Relaxed structures: I4/mmm Ca4Bi2O(001) on Pm-3m Ca3BiN(100)

2 cells of Ca4Bi2O(001) on 2 of Ca3BiN(100), with [010] along [001]; the film is strained by +3.3% and +3.3% in the plane and −1.5% along its normal. The learned potential PET-MAD placed the film on the substrate, for up to three pairs of terminations. DFT then relaxed up to 6 Å on each side of the interface, with the rest of the substrate held and the rest of the film rigid, and the same atoms of each slab alone.

The interface (22 Bi, 54 Ca, 10 N and 6 O atoms), relaxed in r2SCAN+rVV10:
92
Lattice="0 4.8769 0 -9.7538 0 0 0 0 61.44" pbc="T T F"
N -2.409 2.435 6.846
Ca -2.958 4.874 6.779
Ca -0.311 2.439 6.852
Bi -9.688 4.876 9.023
Ca -2.73 2.436 9.143
Ca -7.141 2.438 9.287
Bi -4.941 4.874 9.333
Ca -0.027 2.438 11.532
Ca -7.326 0.001 11.628
Ca -2.431 0 11.589
N -7.326 2.437 11.589
N -2.426 2.437 11.647
Ca -4.856 2.437 11.699
Bi -4.877 0 14.046
Bi 0 0 14.046
Ca -7.315 2.438 14.046
Ca -2.438 2.438 14.046
Ca -7.315 0 16.484
Ca -2.438 0 16.484
N -7.315 2.438 16.484
Ca -4.877 2.438 16.484
N -2.438 2.438 16.484
Ca 0 2.438 16.484
Bi -4.877 0 18.923
Bi 0 0 18.923
Ca -7.315 2.438 18.923
Ca -2.438 2.438 18.923
Ca -7.315 0 21.361
Ca -2.438 0 21.361
N -7.315 2.438 21.361
Ca -4.877 2.438 21.361
N -2.438 2.438 21.361
Ca 0 2.438 21.361
Bi -4.877 0 23.8
Bi 0 0 23.8
Ca -7.315 2.438 23.8
Ca -2.438 2.438 23.8
Ca -2.455 0.001 26.209
Ca -9.739 2.439 26.16
N -7.316 2.439 26.241
Ca -7.316 0.001 26.261
Ca -4.908 2.439 26.313
N -2.447 2.439 26.251
Bi -0.065 0.001 28.526
Ca -2.28 2.439 28.539
Ca -7.55 2.44 28.689
Bi -4.841 0.001 28.753
Ca -7.8 0.003 31.007
Ca -5.086 2.441 31.01
N -7.25 2.441 31.15
Ca -7.48 2.442 33.358
Bi -4.743 0.004 33.627
Ca -2.216 2.443 33.653
Bi -9.72 0.004 33.805
Ca -7.221 0.004 36.048
Ca -4.84 2.443 35.998
O -2.349 2.443 36.007
Ca -2.368 0.004 36.082
Ca -9.626 2.443 36.126
O -7.229 2.442 36.174
Bi -9.668 0.005 38.318
Bi -4.791 0.005 38.318
Ca -7.231 2.442 38.658
Ca -2.354 2.442 38.658
Ca -9.668 0.004 41.545
Ca -4.792 0.004 41.545
Bi -7.23 2.443 41.883
Bi -2.353 2.443 41.883
O -9.668 0.004 44.156
Ca -7.231 0.004 44.158
O -4.792 0.004 44.156
Ca -2.354 0.004 44.158
Ca -9.667 2.443 44.155
Ca -4.79 2.443 44.155
Bi -7.23 2.443 46.429
Bi -2.353 2.443 46.429
Ca -9.669 0.004 46.769
Ca -4.792 0.004 46.769
Ca -7.23 2.443 49.656
Ca -2.353 2.443 49.656
Bi -9.668 0.004 49.994
Bi -4.791 0.004 49.994
Ca -7.232 0.005 52.26
Ca -2.355 0.005 52.26
Ca -9.671 2.443 52.262
O -7.231 2.44 52.309
Ca -4.794 2.443 52.262
O -2.354 2.44 52.309
Bi -9.675 0.004 54.597
Bi -4.798 0.004 54.597
Ca -7.232 2.444 54.713
Ca -2.356 2.444 54.713

The strained slab of I4/mmm Ca4Bi2O(001) alone (12 Bi, 24 Ca and 6 O atoms), relaxed in r2SCAN+rVV10:
42
Lattice="0 4.8769 0 -9.7538 0 0 0 0 34.56" pbc="T T F"
Ca -7.245 2.444 6.717
Ca -2.369 2.444 6.715
Bi -9.689 0.007 6.841
Bi -4.81 0.007 6.839
O -7.245 2.443 9.121
O -2.368 2.443 9.123
Ca -7.244 0.006 9.176
Ca -2.368 0.005 9.176
Ca -9.685 2.445 9.172
Ca -4.806 2.445 9.173
Bi -9.681 0.006 11.45
Bi -4.804 0.006 11.45
Ca -7.243 2.444 11.79
Ca -2.366 2.444 11.79
Ca -9.681 0.006 14.676
Ca -4.804 0.006 14.676
Bi -7.242 2.445 15.015
Bi -2.365 2.445 15.015
O -9.681 0.006 17.288
Ca -7.243 0.005 17.29
O -4.804 0.006 17.288
Ca -2.366 0.005 17.29
Ca -9.68 2.445 17.287
Ca -4.803 2.445 17.287
Bi -7.242 2.445 19.561
Bi -2.365 2.445 19.561
Ca -9.681 0.006 19.901
Ca -4.804 0.006 19.901
Ca -7.242 2.444 22.787
Ca -2.365 2.444 22.787
Bi -9.681 0.006 23.126
Bi -4.804 0.006 23.126
Ca -7.244 0.007 25.392
Ca -2.367 0.007 25.392
Ca -9.683 2.445 25.393
O -7.243 2.442 25.441
Ca -4.806 2.445 25.393
O -2.366 2.442 25.441
Bi -9.688 0.006 27.728
Bi -4.811 0.006 27.728
Ca -7.245 2.445 27.845
Ca -2.368 2.445 27.845

The interface (22 Bi, 54 Ca, 10 N and 6 O atoms), relaxed in r2SCAN+rVV10:
92
Lattice="0 4.8769 0 -9.7538 0 0 0 0 64" pbc="T T F"
Bi -0.25 4.872 7.721
Ca -2.229 2.439 7.753
Ca -7.418 0 9.852
Ca -9.584 2.435 9.892
N -2.609 2.434 10.026
N -7.249 2.434 10.226
Ca -2.311 4.875 10.187
Ca -4.941 2.437 10.37
Ca -7.392 2.436 12.548
Ca -2.379 2.436 12.553
Bi -4.867 4.875 12.56
Bi -0.002 4.875 12.593
Ca -7.315 0 14.989
Ca -2.438 0 14.989
N -7.315 2.438 14.989
Ca -4.877 2.438 14.989
N -2.438 2.438 14.989
Ca 0 2.438 14.989
Bi -4.877 0 17.428
Bi 0 0 17.428
Ca -7.315 2.438 17.428
Ca -2.438 2.438 17.428
Ca -7.315 0 19.866
Ca -2.438 0 19.866
N -7.315 2.438 19.866
Ca -4.877 2.438 19.866
N -2.438 2.438 19.866
Ca 0 2.438 19.866
Bi -4.877 0 22.305
Bi 0 0 22.305
Ca -7.315 2.438 22.305
Ca -2.438 2.438 22.305
Ca -7.315 0 24.743
Ca -2.438 0 24.743
N -7.315 2.438 24.743
Ca -4.877 2.438 24.743
N -2.438 2.438 24.743
Ca 0 2.438 24.743
Bi -9.737 0.001 27.202
Bi -4.882 0.001 27.161
Ca -7.263 2.439 27.178
Ca -2.495 2.439 27.166
Ca -0.048 2.44 29.423
N -2.359 2.439 29.463
Ca -7.189 0.002 29.555
N -7.467 2.44 29.745
Ca -2.514 0.003 29.785
Ca -4.692 2.441 29.797
Bi -5.016 0.003 31.872
Ca -7.027 2.441 32.096
Ca -4.918 0.006 34.966
Ca -0.242 0.007 35.225
Bi -7.562 2.445 35.309
Bi -2.557 2.445 35.329
Ca -7.457 0.007 37.608
O -5.049 0.007 37.639
Ca -2.632 0.007 37.65
O -0.165 0.007 37.622
Ca -5.033 2.444 37.594
Ca -0.178 2.445 37.664
Bi -7.484 2.446 39.888
Bi -2.607 2.446 39.888
Ca -5.046 0.006 40.228
Ca -0.169 0.006 40.228
Ca -7.484 2.445 43.114
Ca -2.607 2.445 43.114
Bi -5.045 0.007 43.453
Bi -0.168 0.007 43.453
Ca -7.482 0.007 45.725
Ca -2.605 0.007 45.725
O -7.484 2.445 45.726
Ca -5.046 2.445 45.728
O -2.607 2.445 45.726
Ca -0.169 2.445 45.728
Bi -5.045 0.007 47.999
Bi -0.168 0.007 47.999
Ca -7.484 2.445 48.339
Ca -2.607 2.445 48.339
Ca -5.045 0.007 51.226
Ca -0.168 0.007 51.226
Bi -7.484 2.445 51.564
Bi -2.607 2.445 51.564
Ca -7.486 0.007 53.831
Ca -2.609 0.007 53.831
Ca -5.047 2.446 53.83
Ca -0.17 2.446 53.83
O -5.046 0.004 53.879
O -0.169 0.004 53.879
Bi -7.491 2.445 56.166
Bi -2.614 2.445 56.166
Ca -5.048 0.008 56.283
Ca -0.171 0.008 56.283
